Relaxed surfaces of ScSi (Cmcm)

Miller indices refer to the conventional cell with roughly a = 4.0 Å, b = 9.9 Å, c = 3.7 Å. A slab's termination, or an adsorbate's site, needn't be the most stable one. Unless it was free, the lattice is the bulk crystal's, which may come from another functional.

A (010) slab with H added as an adsorbate (HSc16Si16), relaxed in RPBE with the first 16 atoms held:
33
Lattice="0 8.0595 0 -7.3879 -4.0297 0 0 0 22.6711" pbc="T T F"
Sc -6.464 0 6.327
Sc -2.77 0 6.327
Sc -6.464 4.03 6.327
Sc -2.77 4.03 6.327
Si -4.617 -2.015 6.722
Si -4.617 2.015 6.722
Si -0.923 2.015 6.722
Si -0.923 6.045 6.722
Si -6.464 -2.015 8.396
Si -6.464 2.015 8.396
Si -2.77 2.015 8.396
Si -2.77 6.045 8.396
Sc -4.617 0 8.97
Sc -0.923 0 8.97
Sc -4.617 4.03 8.97
Sc -0.923 4.03 8.97
Sc -6.464 -2.014 11.159
Sc -6.465 2.016 11.211
Sc -2.799 2.015 11.211
Sc -2.74 6.046 11.211
Si -4.606 -0.013 11.774
Si -0.933 0.014 11.774
Si -4.606 4.044 11.774
Si -0.934 4.017 11.774
Si -6.464 -0.076 13.354
Si -6.464 4.108 13.356
Si -2.769 0.001 13.466
Si -2.771 4.03 13.467
Sc -4.606 -2.013 13.851
Sc -0.934 2.016 13.853
Sc -4.802 2.014 13.968
Sc -0.739 6.044 13.97
H -6.469 2.005 15.217

A (010) slab with H added as an adsorbate (HSc16Si16), relaxed in RPBE with the first 16 atoms held:
33
Lattice="0 8.0595 0 -7.3879 -4.0297 0 0 0 22.6711" pbc="T T F"
Sc -6.464 0 6.327
Sc -2.77 0 6.327
Sc -6.464 4.03 6.327
Sc -2.77 4.03 6.327
Si -4.617 -2.015 6.722
Si -4.617 2.015 6.722
Si -0.923 2.015 6.722
Si -0.923 6.045 6.722
Si -6.464 -2.015 8.396
Si -6.464 2.015 8.396
Si -2.77 2.015 8.396
Si -2.77 6.045 8.396
Sc -4.617 0 8.97
Sc -0.923 0 8.97
Sc -4.617 4.03 8.97
Sc -0.923 4.03 8.97
Sc -6.464 -2.015 11.186
Sc -6.469 2.015 11.201
Sc -2.771 2.014 11.186
Sc -2.766 6.045 11.201
Si -4.618 0 11.763
Si -0.923 0.001 11.789
Si -4.617 4.029 11.763
Si -0.923 4.028 11.789
Si -6.454 -0.014 13.414
Si -2.782 0.014 13.414
Si -6.453 4.043 13.414
Si -2.781 4.016 13.414
Sc -4.605 -2.015 13.865
Sc -4.63 2.015 13.865
Sc -0.923 2.014 13.865
Sc -0.923 6.045 14.051
H -0.923 6.046 15.936
